Relaxed crystal structures

Ti2VIn (P4/mmm), relaxed in PBEsol:
{"group": "P4/mmm", "cell": {"a": 3.205, "c": 6.457}, "sites": [["Ti", "2g", 0, 0, 0.215], ["V", "1c", 0.5, 0.5, 0], ["In", "1d", 0.5, 0.5, 0.5]]}

Ti2VIn (Fm-3m), relaxed in r2SCAN:
{"group": "Fm-3m", "cell": {"a": 6.543}, "sites": [["Ti", "8c", 0.25, 0.25, 0.25], ["V", "4b", 0.5, 0.5, 0.5], ["In", "4a", 0, 0, 0]]}

Ti3SiC2 (P63/mmc), no spin, relaxed in r2SCAN:
{"group": "P6_3/mmc", "cell": {"a": 3.067, "c": 17.68}, "sites": [["Ti", "2a", 0, 0, 0], ["Ti", "4f", "1/3", "2/3", 0.1349], ["Si", "2b", 0, 0, 0.25], ["C", "4f", "1/3", "2/3", 0.5725]]}

Ti2SiC (P63/mmc), no spin, relaxed in r2SCAN:
{"group": "P6_3/mmc", "cell": {"a": 3.046, "c": 12.806}, "sites": [["Ti", "4f", "1/3", "2/3", 0.0918], ["Si", "2d", "1/3", "2/3", 0.75], ["C", "2a", 0, 0, 0]]}

Ti10Al3Sb3 (P-62m), relaxed in r2SCAN:
{"group": "P-62m", "cell": {"a": 7.868, "c": 5.299}, "sites": [["Ti", "3f", 0.2459, 0, 0], ["Ti", "3g", 0.7626, 0, 0.5], ["Ti", "4h", "1/3", "2/3", 0.2409], ["Al", "3f", 0.6103, 0, 0], ["Sb", "3g", 0.3993, 0, 0.5]]}

Ti10Al3Sb3 (Fmm2), relaxed in r2SCAN:
{"group": "Fmm2", "cell": {"a": 14.73, "b": 5.179, "c": 14.719}, "sites": [["Ti", "8c", 0, 0.2449, 0], ["Ti", "8d", 0.173, 0, 0.0938], ["Ti", "8d", 0.1797, 0, 0.8888], ["Ti", "8d", 0.1017, 0, 0.3121], ["Ti", "8d", 0.1004, 0, 0.672], ["Al", "8b", 0.25, 0.25, 0.2409], ["Al", "4a", 0, 0, 0.1581], ["Sb", "4a", 0, 0, 0.8317], ["Sb", "8d", 0.3362, 0, -0.0072]]}

Ti4Sn (Imma), relaxed in r2SCAN:
{"group": "Imma", "cell": {"a": 4.591, "b": 5.703, "c": 13.669}, "sites": [["Ti", "4a", 0, 0, 0], ["Ti", "4e", 0, 0.25, 0.3921], ["Ti", "8h", 0, 0.0091, 0.1986], ["Sn", "4e", 0, 0.25, 0.6083]]}

Ti4Sn (P21/m), relaxed in r2SCAN:
{"group": "P2_1/m", "cell": {"a": 5.359, "b": 4.713, "c": 7.435, "beta": 105.42}, "sites": [["Ti", "2e", 0.2577, 0.25, 0.2345], ["Ti", "2e", 0.4805, 0.25, 0.6231], ["Ti", "2e", 0.6457, 0.25, 0.0249], ["Ti", "2e", 0.8487, 0.25, 0.4179], ["Sn", "2e", 0.0676, 0.25, 0.815]]}
